Relaxed structures from a DFT study of interstitial H at the coincidence interface of NiAl(110) with Ta-terminated WC-type TaN(0001)

They can include metastable forms and reference structures, such as a clean host or a free molecule. Learned potentials proposed many of the starting structures, and made any amorphous part.

A periodic cell (Al78HN60Ni78Ta80), relaxed in r2SCAN with the first 66 atoms held:
297
Lattice="-8.5906 8.0993 0 -5.7271 -12.149 0 -0.0582 0.4346 23.472" pbc="T T T"
Ni -6.718 -8.091 0.208
Ni -8.602 -3.862 0.227
Ni -9.191 -7.837 0.317
Ni -6.102 -4.305 0.259
Ni -3.56 -4.176 0.258
Ni -12.082 -3.805 0.308
Ni -11.728 -0.152 0.332
Ni -0.564 -0.095 0.284
Ni -8.913 0.208 0.302
Ni -9.167 4.173 0.252
Ni -5.968 4.305 0.345
Al -4.942 -9.923 0.364
Al -4.818 -6.424 0.356
Al -10.448 -5.653 0.384
Al -2.179 -2.166 0.442
Al -10.343 -2.115 0.378
Al -7.555 -1.764 0.414
Al -1.997 1.885 0.4
Al -10.459 2.085 0.374
Al -7.443 2.376 0.408
Al -7.668 6.096 0.378
Al -4.993 -2.033 0.492
Ni -3.462 -0.178 0.512
Ni -6.156 0.343 0.475
Al -4.598 2.141 0.517
Al -7.687 -6.005 0.758
N -4.347 -6.405 20.047
N -5.057 -9.253 20.054
N -7.192 -7.238 20.104
N -9.377 -5.212 20.108
N -6.496 -4.389 20.088
N -3.619 -3.574 20.053
N -11.529 -3.186 20.069
N -8.662 -2.391 20.101
N -5.774 -1.571 20.094
N -2.891 -0.736 20.09
N -10.801 -0.348 20.075
N -7.946 0.446 20.101
N -5.075 1.257 20.11
N -2.199 2.089 20.079
N -10.095 2.502 20.054
N -7.24 3.281 20.074
N -4.354 4.089 20.077
N -9.35 5.323 20.077
N -6.504 6.116 20.08
N -8.64 8.171 20.066
Ta -6.258 -10.439 21.516
Ta -8.389 -8.433 21.543
Ta -5.473 -7.631 21.539
Ta -10.57 -6.49 21.504
Ta -4.807 -4.744 21.475
Ta -12.706 -4.4 21.525
Ta -6.971 -2.798 21.55
Ta -4.045 -1.955 21.532
Ta -12.017 -1.556 21.528
Ta -1.183 -1.141 21.531
Ta -9.159 -0.771 21.541
Ta -11.3 1.288 21.519
Ta -8.502 2.066 21.524
Ta -5.632 2.887 21.543
Ta -10.563 4.123 21.522
Ta -7.689 4.861 21.549
Ta -7.681 -5.612 21.599
Ta -9.924 -3.611 21.555
Ta -6.274 0.002 21.598
Ta -3.388 0.92 21.597
Ni -3.38 -6.102 2.348
Ni -11.927 -1.972 2.341
Ni -6.304 -10.112 2.408
Al -4.818 -8.117 2.392
Ni -11.886 -5.939 2.377
Al -4.812 -4.052 2.411
Al -13.408 -3.991 2.358
Al -1.968 -4.04 2.373
Al -10.446 -3.923 2.402
Ni -8.965 -1.927 2.43
Al -1.958 -0.012 2.429
Al -10.434 0.055 2.372
Ni -9.017 2.124 2.376
Al -7.604 4.18 2.378
Ni -9.123 6.113 2.381
Al -7.703 -8.072 2.472
Ni -6.169 -6.073 2.537
Al -7.59 -3.968 2.47
Ni -3.463 -2.01 2.511
Ni -6.229 -1.932 2.541
Al -7.606 0.132 2.452
Al -4.809 0.069 2.519
Ni -3.341 2.049 2.527
Ni -6.153 2.143 2.494
Al -4.759 4.151 2.456
Ni -9.136 -5.992 2.58
Ni -11.938 -3.955 4.383
Ni -3.37 -3.969 4.421
Al -13.374 -1.965 4.389
Al -10.484 -1.96 4.412
Al -1.924 -1.974 4.446
Ni -11.909 0.046 4.382
Ni -0.493 0.042 4.418
Al -10.499 2.091 4.394
Ni -9.067 4.124 4.375
Al -7.631 6.142 4.406
Al -7.649 -10.07 4.484
Ni -9.104 -8.027 4.519
Ni -6.222 -8.038 4.452
Al -10.541 -5.998 4.522
Al -7.653 -6.019 4.521
Al -4.751 -6.031 4.462
Ni -9.064 -3.995 4.481
Ni -6.219 -4.022 4.49
Al -7.645 -1.965 4.524
Al -4.82 -1.962 4.537
Ni -3.37 0.044 4.513
Ni -9.054 0.073 4.458
Ni -6.229 0.081 4.541
Al -7.642 2.108 4.473
Al -4.782 2.089 4.533
Ni -6.2 4.104 4.455
Ni -6.19 -10.032 6.433
Al -4.746 -8.026 6.422
Ni -3.337 -5.972 6.437
Al -13.375 -3.981 6.408
Ni -11.928 -1.971 6.412
Al -10.508 0.065 6.436
Al -10.497 4.125 6.417
Ni -9.049 6.135 6.442
Al -7.635 -8.021 6.501
Ni -11.968 -5.999 6.515
Ni -6.198 -6.016 6.517
Al -10.52 -4.003 6.478
Al -7.656 -3.987 6.544
Al -4.813 -3.964 6.464
Ni -9.1 -1.977 6.506
Ni -3.339 -1.955 6.497
Al -7.672 0.058 6.544
Al -1.91 0.076 6.458
Ni -9.094 2.096 6.468
Ni -3.34 2.107 6.521
Al -7.621 4.101 6.452
Ni -9.091 -6.021 6.571
Ni -6.244 -1.942 6.579
Al -4.78 0.068 6.562
Ni -6.221 2.059 6.556
Al -4.806 4.108 6.556
Ni -12.028 -4.032 8.444
Ni -3.398 -3.936 8.377
Al -13.354 -1.95 8.438
Ni -11.915 0.038 8.425
Ni -0.484 0.106 8.409
Ni -9.044 4.085 8.388
Al -7.589 -9.99 8.514
Ni -6.123 -7.975 8.46
Al -4.746 -5.959 8.499
Al -10.54 -2.032 8.506
Al -1.857 -1.921 8.481
Ni -9.177 0.019 8.531
Ni -3.244 0.108 8.535
Al -7.711 2.023 8.545
Al -10.559 2.071 8.476
Al -7.675 6.084 8.527
Ni -9.016 -8.011 8.552
Al -10.569 -6.078 8.568
Al -7.614 -5.953 8.575
Ni -9.139 -4.02 8.565
Ni -6.172 -3.92 8.572
Al -7.698 -1.966 8.589
Al -4.741 -1.881 8.562
Ni -6.242 0.07 8.615
Al -4.725 2.078 8.577
Ni -6.268 4.016 8.625
Al -10.548 4.135 10.193
Al -13.58 -4.025 10.443
Ni -6.104 -9.794 10.47
Al -4.591 -7.964 10.454
Al -7.433 -7.787 10.54
Al -10.752 -4.233 10.508
Ni -11.989 -2.225 10.465
Al -10.598 -0.134 10.549
Al -1.837 0.257 10.543
Al -4.689 4.105 10.54
Ni -6.004 -5.822 10.594
Ni -3.491 -5.774 10.635
Al -7.674 -4.01 10.571
Al -4.741 -3.617 10.568
Ni -6.375 -1.761 10.649
Al -4.651 -0.056 10.576
Al -7.831 0.214 10.59
Ni -6.056 1.923 10.592
Al -7.765 3.725 10.579
Ni -9.118 -5.975 10.686
Ni -9.168 -2.11 10.664
Ni -2.922 -1.833 10.707
Ni -3.182 2.235 10.656
Ni -9.001 5.879 10.684
Ni -6.469 5.982 10.672
Ni -9.621 2.033 10.763
H -6.048 4.573 12.087
Ta -6.278 -10.523 12.827
Ta -11.99 -1.502 12.832
Ta -10.552 4.11 12.824
Ta -8.486 -8.459 12.909
Ta -5.626 -7.642 12.888
Ta -10.529 -6.387 12.902
Ta -7.675 -5.663 12.883
Ta -4.845 -4.868 12.923
Ta -12.635 -4.385 12.889
Ta -9.774 -3.551 12.892
Ta -6.978 -2.776 12.905
Ta -4.192 -1.991 12.869
Ta -1.249 -1.178 12.883
Ta -9.119 -0.715 12.908
Ta -6.275 0.066 12.897
Ta -3.417 0.849 12.893
Ta -11.252 1.282 12.878
Ta -8.332 2.087 12.887
Ta -5.554 2.874 12.918
Ta -7.709 4.981 12.961
N -5.076 -9.269 14.323
N -9.346 -5.203 14.343
N -3.651 -3.591 14.319
N -11.483 -3.162 14.332
N -2.933 -0.769 14.334
N -10.79 -0.34 14.345
N -2.218 2.068 14.336
N -10.056 2.482 14.318
N -9.364 5.331 14.343
N -8.638 8.151 14.329
N -7.235 -7.247 14.362
N -4.354 -6.439 14.35
N -6.504 -4.411 14.354
N -8.639 -2.356 14.36
N -5.799 -1.566 14.36
N -7.917 0.466 14.37
N -5.066 1.273 14.356
N -7.205 3.314 14.378
N -4.362 4.121 14.372
N -6.481 6.146 14.366
Ta -10.557 4.107 15.742
Ta -6.26 -10.476 15.75
Ta -8.411 -8.453 15.779
Ta -5.547 -7.646 15.763
Ta -10.552 -6.414 15.784
Ta -7.693 -5.614 15.779
Ta -4.83 -4.806 15.768
Ta -12.699 -4.386 15.763
Ta -9.836 -3.579 15.772
Ta -6.977 -2.779 15.782
Ta -4.115 -1.97 15.764
Ta -11.986 -1.56 15.751
Ta -1.253 -1.155 15.762
Ta -9.122 -0.747 15.78
Ta -6.26 0.058 15.785
Ta -3.397 0.862 15.775
Ta -11.27 1.274 15.759
Ta -8.406 2.088 15.775
Ta -5.544 2.894 15.79
Ta -7.692 4.924 15.789
N -5.066 -9.259 17.198
N -7.217 -7.232 17.22
N -4.352 -6.426 17.201
N -9.358 -5.206 17.223
N -6.505 -4.402 17.22
N -3.631 -3.584 17.199
N -11.508 -3.18 17.207
N -8.646 -2.373 17.223
N -5.782 -1.563 17.223
N -2.918 -0.751 17.213
N -10.794 -0.348 17.207
N -7.928 0.459 17.224
N -5.065 1.267 17.229
N -2.203 2.078 17.212
N -10.079 2.491 17.199
N -7.214 3.294 17.224
N -4.352 4.101 17.224
N -9.366 5.324 17.206
N -6.497 6.135 17.217
N -8.644 8.159 17.201
Ta -6.259 -10.466 18.643
Ta -5.544 -7.631 18.648
Ta -4.829 -4.796 18.637
Ta -12.704 -4.398 18.648
Ta -11.988 -1.56 18.645
Ta -11.273 1.277 18.641
Ta -10.554 4.115 18.637
Ta -8.407 -8.448 18.663
Ta -10.556 -6.427 18.659
Ta -7.693 -5.613 18.682
Ta -9.842 -3.591 18.665
Ta -6.981 -2.778 18.669
Ta -4.109 -1.958 18.656
Ta -1.246 -1.15 18.653
Ta -9.127 -0.758 18.664
Ta -6.26 0.051 18.68
Ta -3.396 0.868 18.674
Ta -8.413 2.076 18.657
Ta -5.547 2.88 18.67
Ta -7.695 4.916 18.659

A periodic cell (Al78HN60Ni78Ta80), relaxed in r2SCAN with the first 66 atoms held:
297
Lattice="-8.5906 8.0993 0 -5.7271 -12.149 0 -0.0582 0.4346 23.472" pbc="T T T"
Ni -6.718 -8.091 0.208
Ni -8.602 -3.862 0.227
Ni -9.191 -7.837 0.317
Ni -6.102 -4.305 0.259
Ni -3.56 -4.176 0.258
Ni -12.082 -3.805 0.308
Ni -11.728 -0.152 0.332
Ni -0.564 -0.095 0.284
Ni -8.913 0.208 0.302
Ni -9.167 4.173 0.252
Ni -5.968 4.305 0.345
Al -4.942 -9.923 0.364
Al -4.818 -6.424 0.356
Al -10.448 -5.653 0.384
Al -2.179 -2.166 0.442
Al -10.343 -2.115 0.378
Al -7.555 -1.764 0.414
Al -1.997 1.885 0.4
Al -10.459 2.085 0.374
Al -7.443 2.376 0.408
Al -7.668 6.096 0.378
Al -4.993 -2.033 0.492
Ni -3.462 -0.178 0.512
Ni -6.156 0.343 0.475
Al -4.598 2.141 0.517
Al -7.687 -6.005 0.758
N -4.347 -6.405 20.047
N -5.057 -9.253 20.054
N -7.192 -7.238 20.104
N -9.377 -5.212 20.108
N -6.496 -4.389 20.088
N -3.619 -3.574 20.053
N -11.529 -3.186 20.069
N -8.662 -2.391 20.101
N -5.774 -1.571 20.094
N -2.891 -0.736 20.09
N -10.801 -0.348 20.075
N -7.946 0.446 20.101
N -5.075 1.257 20.11
N -2.199 2.089 20.079
N -10.095 2.502 20.054
N -7.24 3.281 20.074
N -4.354 4.089 20.077
N -9.35 5.323 20.077
N -6.504 6.116 20.08
N -8.64 8.171 20.066
Ta -6.258 -10.439 21.516
Ta -8.389 -8.433 21.543
Ta -5.473 -7.631 21.539
Ta -10.57 -6.49 21.504
Ta -4.807 -4.744 21.475
Ta -12.706 -4.4 21.525
Ta -6.971 -2.798 21.55
Ta -4.045 -1.955 21.532
Ta -12.017 -1.556 21.528
Ta -1.183 -1.141 21.531
Ta -9.159 -0.771 21.541
Ta -11.3 1.288 21.519
Ta -8.502 2.066 21.524
Ta -5.632 2.887 21.543
Ta -10.563 4.123 21.522
Ta -7.689 4.861 21.549
Ta -7.681 -5.612 21.599
Ta -9.924 -3.611 21.555
Ta -6.274 0.002 21.598
Ta -3.388 0.92 21.597
Ni -3.382 -6.098 2.349
Ni -11.93 -1.968 2.342
Ni -6.306 -10.107 2.406
Al -4.82 -8.112 2.395
Ni -11.887 -5.935 2.377
Al -13.409 -3.986 2.357
Al -4.813 -4.047 2.414
Al -1.97 -4.037 2.374
Al -10.448 -3.919 2.404
Ni -8.967 -1.922 2.43
Al -1.959 -0.007 2.426
Al -10.437 0.059 2.375
Ni -9.019 2.127 2.377
Al -7.606 4.183 2.377
Ni -9.124 6.118 2.381
Al -7.704 -8.065 2.473
Ni -6.17 -6.067 2.541
Al -7.591 -3.963 2.472
Ni -3.462 -2.006 2.51
Ni -6.229 -1.928 2.542
Al -7.608 0.136 2.451
Al -4.809 0.073 2.517
Ni -6.154 2.146 2.492
Ni -3.342 2.056 2.524
Al -4.759 4.157 2.454
Ni -9.136 -5.984 2.581
Al -4.79 -10.052 4.39
Ni -3.368 -3.961 4.424
Ni -11.944 -3.945 4.384
Al -10.488 -1.95 4.413
Al -1.924 -1.967 4.447
Ni -11.913 0.055 4.389
Ni -0.499 0.053 4.411
Al -10.499 2.098 4.397
Ni -9.067 4.133 4.374
Ni -6.2 4.114 4.448
Al -7.634 6.152 4.405
Al -7.656 -10.059 4.479
Ni -9.108 -8.015 4.519
Ni -6.231 -8.026 4.457
Al -10.544 -5.985 4.522
Al -7.657 -6.006 4.526
Al -4.754 -6.02 4.467
Ni -9.068 -3.984 4.485
Ni -6.22 -4.011 4.495
Al -7.646 -1.955 4.524
Al -4.817 -1.955 4.536
Ni -9.055 0.08 4.46
Ni -6.228 0.09 4.538
Ni -3.37 0.052 4.506
Al -7.642 2.115 4.472
Al -4.784 2.098 4.53
Ni -6.215 -10.012 6.426
Al -4.761 -8.007 6.426
Ni -3.335 -5.962 6.441
Al -13.388 -3.962 6.401
Ni -11.941 -1.951 6.415
Al -10.509 0.077 6.439
Al -10.489 4.134 6.423
Al -7.618 4.114 6.444
Ni -9.047 6.146 6.444
Al -7.652 -7.999 6.511
Ni -11.973 -5.974 6.516
Ni -6.207 -5.998 6.522
Al -10.528 -3.981 6.48
Al -7.659 -3.971 6.548
Al -4.809 -3.954 6.47
Ni -9.104 -1.963 6.507
Ni -3.335 -1.947 6.498
Al -7.668 0.07 6.543
Al -1.914 0.086 6.454
Ni -9.087 2.106 6.471
Ni -3.346 2.119 6.516
Ni -9.102 -5.998 6.577
Ni -6.237 -1.932 6.573
Al -4.778 0.078 6.557
Ni -6.217 2.072 6.556
Al -4.806 4.127 6.553
Al -4.815 -10.013 8.417
Ni -12.056 -3.987 8.431
Ni -3.387 -3.928 8.385
Ni -11.927 0.055 8.427
Ni -0.493 0.123 8.404
Ni -9.014 4.095 8.395
Al -7.611 -9.965 8.515
Ni -6.153 -7.937 8.475
Al -4.745 -5.944 8.497
Al -10.553 -2.008 8.508
Al -1.848 -1.909 8.481
Ni -9.168 0.026 8.533
Ni -3.244 0.118 8.528
Al -10.548 2.084 8.471
Al -7.668 6.107 8.536
Ni -9.047 -7.98 8.58
Al -10.582 -6.039 8.577
Al -7.632 -5.924 8.581
Ni -9.143 -3.987 8.573
Ni -6.17 -3.911 8.583
Al -7.679 -1.954 8.573
Al -4.733 -1.877 8.557
Ni -6.227 0.077 8.612
Al -7.7 2.03 8.554
Al -4.727 2.093 8.583
Ni -6.259 4.038 8.593
Al -10.515 4.157 10.193
Al -13.597 -4.013 10.448
Ni -12.095 -2.149 10.399
Ni -6.16 -9.738 10.489
Al -4.599 -7.934 10.462
Al -10.799 -4.149 10.501
Al -10.6 -0.082 10.529
Al -1.846 0.284 10.541
Al -7.473 -7.713 10.555
Ni -5.962 -5.805 10.603
Ni -3.447 -5.764 10.606
Al -7.679 -4.026 10.58
Al -4.711 -3.613 10.568
Ni -9.1 -2.071 10.602
Ni -6.357 -1.77 10.645
Al -4.64 -0.065 10.575
Al -7.822 0.213 10.589
Ni -6.029 1.897 10.617
Al -7.686 3.735 10.592
Al -4.756 4.127 10.581
Ni -9.228 -5.92 10.711
Ni -2.9 -1.819 10.711
Ni -9.582 2.064 10.744
Ni -3.195 2.262 10.66
Ni -8.967 5.88 10.698
Ni -6.431 5.976 10.704
H -10.248 -1.958 12.079
Ta -6.288 -10.527 12.831
Ta -12.034 -1.499 12.837
Ta -10.551 4.106 12.823
Ta -8.496 -8.463 12.91
Ta -5.643 -7.641 12.888
Ta -10.555 -6.412 12.906
Ta -7.675 -5.676 12.883
Ta -4.839 -4.871 12.918
Ta -12.631 -4.388 12.888
Ta -9.75 -3.614 12.908
Ta -6.965 -2.78 12.902
Ta -4.183 -1.995 12.871
Ta -1.241 -1.182 12.879
Ta -9.088 -0.701 12.917
Ta -6.268 0.065 12.898
Ta -3.424 0.851 12.892
Ta -11.251 1.284 12.874
Ta -8.324 2.094 12.884
Ta -5.565 2.908 12.909
Ta -7.668 4.975 12.951
N -5.073 -9.272 14.317
N -4.353 -6.441 14.348
N -3.647 -3.593 14.32
N -11.48 -3.169 14.334
N -2.93 -0.77 14.331
N -10.79 -0.344 14.339
N -2.219 2.066 14.338
N -10.054 2.479 14.316
N -9.357 5.329 14.339
N -8.638 8.148 14.33
N -7.238 -7.25 14.367
N -9.341 -5.213 14.355
N -6.5 -4.415 14.351
N -8.632 -2.361 14.359
N -5.793 -1.569 14.358
N -7.912 0.465 14.367
N -5.066 1.271 14.358
N -7.206 3.315 14.381
N -4.363 4.117 14.379
N -6.48 6.145 14.37
Ta -10.554 4.106 15.741
Ta -6.26 -10.478 15.75
Ta -8.411 -8.455 15.781
Ta -5.546 -7.647 15.763
Ta -10.552 -6.418 15.788
Ta -7.691 -5.616 15.782
Ta -4.827 -4.808 15.767
Ta -12.698 -4.388 15.764
Ta -9.834 -3.582 15.776
Ta -6.974 -2.782 15.781
Ta -4.112 -1.972 15.764
Ta -11.985 -1.562 15.751
Ta -1.251 -1.158 15.76
Ta -9.12 -0.749 15.78
Ta -6.257 0.056 15.784
Ta -3.398 0.86 15.774
Ta -11.269 1.271 15.756
Ta -8.405 2.088 15.774
Ta -5.544 2.893 15.788
Ta -7.691 4.922 15.787
N -5.065 -9.26 17.198
N -7.215 -7.234 17.221
N -4.351 -6.428 17.2
N -9.356 -5.208 17.226
N -6.503 -4.403 17.22
N -3.63 -3.585 17.199
N -11.506 -3.18 17.207
N -8.645 -2.374 17.223
N -5.781 -1.565 17.222
N -2.918 -0.752 17.213
N -10.793 -0.35 17.205
N -7.928 0.458 17.223
N -5.065 1.265 17.229
N -2.202 2.076 17.213
N -10.078 2.49 17.198
N -7.215 3.292 17.225
N -4.352 4.099 17.226
N -9.365 5.323 17.206
N -6.497 6.135 17.218
N -8.644 8.158 17.201
Ta -6.258 -10.467 18.643
Ta -5.543 -7.632 18.648
Ta -4.828 -4.797 18.637
Ta -12.703 -4.398 18.649
Ta -11.988 -1.561 18.644
Ta -11.273 1.276 18.64
Ta -10.554 4.115 18.637
Ta -8.407 -8.449 18.664
Ta -10.556 -6.428 18.66
Ta -7.692 -5.614 18.683
Ta -9.841 -3.592 18.666
Ta -6.98 -2.779 18.669
Ta -4.108 -1.959 18.656
Ta -1.246 -1.151 18.652
Ta -9.126 -0.759 18.663
Ta -6.26 0.051 18.68
Ta -3.395 0.867 18.673
Ta -8.413 2.076 18.656
Ta -5.547 2.88 18.671
Ta -7.695 4.915 18.659

A periodic cell (Al78HN60Ni78Ta80), relaxed in r2SCAN with the first 66 atoms held:
297
Lattice="-8.5906 8.0993 0 -5.7271 -12.149 0 -0.0582 0.4346 23.472" pbc="T T T"
Ni -6.718 -8.091 0.208
Ni -8.602 -3.862 0.227
Ni -9.191 -7.837 0.317
Ni -6.102 -4.305 0.259
Ni -3.56 -4.176 0.258
Ni -12.082 -3.805 0.308
Ni -11.728 -0.152 0.332
Ni -0.564 -0.095 0.284
Ni -8.913 0.208 0.302
Ni -9.167 4.173 0.252
Ni -5.968 4.305 0.345
Al -4.942 -9.923 0.364
Al -4.818 -6.424 0.356
Al -10.448 -5.653 0.384
Al -2.179 -2.166 0.442
Al -10.343 -2.115 0.378
Al -7.555 -1.764 0.414
Al -1.997 1.885 0.4
Al -10.459 2.085 0.374
Al -7.443 2.376 0.408
Al -7.668 6.096 0.378
Al -4.993 -2.033 0.492
Ni -3.462 -0.178 0.512
Ni -6.156 0.343 0.475
Al -4.598 2.141 0.517
Al -7.687 -6.005 0.758
N -4.347 -6.405 20.047
N -5.057 -9.253 20.054
N -7.192 -7.238 20.104
N -9.377 -5.212 20.108
N -6.496 -4.389 20.088
N -3.619 -3.574 20.053
N -11.529 -3.186 20.069
N -8.662 -2.391 20.101
N -5.774 -1.571 20.094
N -2.891 -0.736 20.09
N -10.801 -0.348 20.075
N -7.946 0.446 20.101
N -5.075 1.257 20.11
N -2.199 2.089 20.079
N -10.095 2.502 20.054
N -7.24 3.281 20.074
N -4.354 4.089 20.077
N -9.35 5.323 20.077
N -6.504 6.116 20.08
N -8.64 8.171 20.066
Ta -6.258 -10.439 21.516
Ta -8.389 -8.433 21.543
Ta -5.473 -7.631 21.539
Ta -10.57 -6.49 21.504
Ta -4.807 -4.744 21.475
Ta -12.706 -4.4 21.525
Ta -6.971 -2.798 21.55
Ta -4.045 -1.955 21.532
Ta -12.017 -1.556 21.528
Ta -1.183 -1.141 21.531
Ta -9.159 -0.771 21.541
Ta -11.3 1.288 21.519
Ta -8.502 2.066 21.524
Ta -5.632 2.887 21.543
Ta -10.563 4.123 21.522
Ta -7.689 4.861 21.549
Ta -7.681 -5.612 21.599
Ta -9.924 -3.611 21.555
Ta -6.274 0.002 21.598
Ta -3.388 0.92 21.597
Ni -3.378 -6.106 2.348
Ni -11.926 -1.975 2.34
Ni -6.302 -10.117 2.408
Al -4.816 -8.121 2.395
Ni -11.883 -5.943 2.377
Al -4.81 -4.057 2.412
Al -13.406 -3.995 2.357
Al -1.967 -4.044 2.374
Al -10.444 -3.927 2.4
Ni -8.963 -1.932 2.43
Al -1.956 -0.016 2.429
Al -10.433 0.05 2.373
Ni -9.016 2.12 2.377
Al -7.603 4.176 2.377
Ni -9.122 6.11 2.381
Al -7.7 -8.077 2.472
Ni -6.167 -6.077 2.537
Al -7.588 -3.973 2.47
Ni -3.461 -2.014 2.511
Ni -6.227 -1.938 2.541
Al -7.605 0.127 2.451
Al -4.808 0.064 2.518
Ni -3.339 2.044 2.526
Ni -6.153 2.139 2.494
Al -4.757 4.146 2.456
Ni -9.134 -5.996 2.58
Ni -11.935 -3.967 4.38
Ni -3.366 -3.979 4.423
Al -13.371 -1.974 4.39
Al -10.481 -1.97 4.411
Al -1.921 -1.984 4.447
Ni -11.905 0.034 4.386
Ni -0.489 0.034 4.417
Al -10.496 2.082 4.396
Ni -9.063 4.115 4.374
Al -7.629 6.133 4.404
Al -7.646 -10.079 4.485
Ni -9.1 -8.037 4.518
Ni -6.221 -8.048 4.456
Al -10.537 -6.008 4.519
Al -7.65 -6.029 4.521
Al -4.748 -6.041 4.463
Ni -9.061 -4.005 4.479
Ni -6.216 -4.03 4.489
Al -7.642 -1.974 4.522
Al -4.817 -1.973 4.537
Ni -3.368 0.034 4.511
Ni -9.05 0.062 4.459
Ni -6.227 0.071 4.541
Al -7.64 2.097 4.474
Al -4.78 2.079 4.532
Ni -6.198 4.094 4.452
Ni -6.184 -10.047 6.436
Al -4.742 -8.04 6.424
Ni -3.333 -5.986 6.439
Al -13.367 -3.994 6.407
Ni -11.924 -1.985 6.415
Al -10.503 0.052 6.436
Al -10.488 4.111 6.422
Al -7.617 4.086 6.449
Ni -9.042 6.123 6.444
Al -7.638 -8.036 6.506
Ni -11.961 -6.012 6.508
Ni -6.198 -6.033 6.518
Al -10.514 -4.016 6.473
Al -7.654 -4.002 6.544
Al -4.809 -3.98 6.464
Ni -9.095 -1.989 6.501
Ni -3.333 -1.97 6.498
Al -7.667 0.044 6.546
Al -1.907 0.061 6.454
Ni -9.087 2.081 6.47
Ni -3.342 2.089 6.519
Ni -9.09 -6.036 6.569
Ni -6.241 -1.959 6.577
Al -4.777 0.051 6.561
Ni -6.216 2.043 6.558
Al -4.8 4.092 6.553
Ni -12.009 -4.043 8.441
Ni -3.394 -3.952 8.38
Al -13.341 -1.967 8.447
Ni -11.908 0.035 8.427
Ni -0.479 0.097 8.396
Ni -9.027 4.061 8.399
Al -7.598 -10.008 8.501
Ni -6.121 -7.998 8.459
Al -4.745 -5.977 8.498
Al -10.53 -2.043 8.499
Al -1.843 -1.941 8.482
Ni -9.173 0.006 8.536
Ni -3.238 0.08 8.532
Al -7.7 2.003 8.55
Al -10.552 2.058 8.474
Al -7.66 6.055 8.522
Ni -9.03 -8.027 8.572
Al -10.564 -6.1 8.566
Al -7.612 -5.973 8.573
Ni -9.138 -4.039 8.567
Ni -6.172 -3.94 8.57
Al -7.695 -1.983 8.588
Al -4.739 -1.902 8.558
Ni -6.236 0.05 8.616
Al -4.719 2.057 8.584
Ni -6.256 3.993 8.606
Al -10.542 4.109 10.194
Ni -6.139 -9.825 10.438
Al -13.563 -4.126 10.394
Al -4.594 -7.998 10.455
Al -7.425 -7.807 10.542
Al -10.741 -4.294 10.515
Ni -11.942 -2.268 10.454
Al -1.831 0.245 10.542
Ni -6.004 -5.839 10.591
Ni -3.49 -5.8 10.63
Al -7.67 -4.023 10.573
Al -4.736 -3.631 10.566
Ni -6.379 -1.777 10.647
Al -10.6 -0.149 10.556
Al -4.641 -0.095 10.575
Al -7.827 0.204 10.59
Ni -6.013 1.879 10.623
Al -7.706 3.694 10.599
Al -4.735 4.107 10.577
Ni -9.086 -6.01 10.69
Ni -9.162 -2.122 10.666
Ni -2.91 -1.855 10.699
Ni -3.182 2.229 10.659
Ni -9 5.833 10.7
Ni -6.468 5.905 10.705
Ni -9.612 2.017 10.759
H -13.182 -2.757 12.101
Ta -6.352 -10.502 12.849
Ta -10.553 4.112 12.825
Ta -8.507 -8.447 12.905
Ta -5.626 -7.641 12.888
Ta -10.553 -6.404 12.892
Ta -7.677 -5.663 12.886
Ta -4.848 -4.87 12.923
Ta -12.63 -4.409 12.887
Ta -9.776 -3.552 12.892
Ta -6.979 -2.779 12.905
Ta -4.191 -1.996 12.868
Ta -11.956 -1.466 12.853
Ta -1.249 -1.184 12.881
Ta -9.106 -0.717 12.909
Ta -6.277 0.063 12.9
Ta -3.443 0.853 12.889
Ta -11.248 1.291 12.879
Ta -8.33 2.087 12.889
Ta -5.575 2.914 12.907
Ta -7.674 4.967 12.95
N -5.081 -9.265 14.326
N -9.346 -5.2 14.346
N -3.652 -3.591 14.32
N -11.482 -3.16 14.332
N -2.938 -0.768 14.328
N -10.785 -0.336 14.346
N -2.227 2.071 14.335
N -10.055 2.484 14.322
N -9.361 5.331 14.339
N -8.646 8.156 14.326
N -7.24 -7.244 14.361
N -4.354 -6.438 14.352
N -6.505 -4.41 14.356
N -8.638 -2.357 14.36
N -5.798 -1.567 14.359
N -7.913 0.466 14.374
N -5.074 1.276 14.358
N -7.21 3.316 14.383
N -4.368 4.126 14.374
N -6.481 6.148 14.359
Ta -10.557 4.109 15.742
Ta -6.264 -10.474 15.754
Ta -8.415 -8.449 15.778
Ta -5.549 -7.645 15.764
Ta -10.554 -6.411 15.782
Ta -7.696 -5.612 15.78
Ta -4.83 -4.806 15.769
Ta -12.701 -4.384 15.762
Ta -9.837 -3.579 15.772
Ta -6.977 -2.779 15.783
Ta -4.116 -1.97 15.763
Ta -11.988 -1.558 15.754
Ta -1.255 -1.154 15.76
Ta -9.121 -0.746 15.781
Ta -6.26 0.059 15.786
Ta -3.403 0.863 15.774
Ta -11.27 1.276 15.761
Ta -8.407 2.09 15.777
Ta -5.547 2.897 15.787
Ta -7.694 4.926 15.786
N -5.068 -9.258 17.199
N -7.218 -7.232 17.22
N -4.353 -6.426 17.201
N -9.359 -5.206 17.223
N -6.505 -4.401 17.221
N -3.632 -3.583 17.199
N -11.51 -3.179 17.206
N -8.647 -2.372 17.224
N -5.782 -1.563 17.223
N -2.92 -0.749 17.212
N -10.795 -0.347 17.208
N -7.929 0.46 17.225
N -5.066 1.268 17.229
N -2.206 2.079 17.212
N -10.08 2.492 17.2
N -7.216 3.296 17.225
N -4.354 4.103 17.223
N -9.367 5.325 17.205
N -6.499 6.138 17.216
N -8.645 8.161 17.2
Ta -6.26 -10.466 18.643
Ta -5.545 -7.63 18.648
Ta -4.83 -4.796 18.638
Ta -12.704 -4.397 18.648
Ta -11.989 -1.56 18.645
Ta -11.274 1.277 18.642
Ta -10.555 4.116 18.637
Ta -8.408 -8.447 18.663
Ta -10.557 -6.426 18.659
Ta -7.693 -5.613 18.682
Ta -9.843 -3.591 18.665
Ta -6.981 -2.778 18.669
Ta -4.109 -1.958 18.656
Ta -1.246 -1.149 18.652
Ta -9.127 -0.758 18.665
Ta -6.26 0.052 18.68
Ta -3.396 0.869 18.673
Ta -8.413 2.077 18.657
Ta -5.548 2.881 18.67
Ta -7.695 4.917 18.658
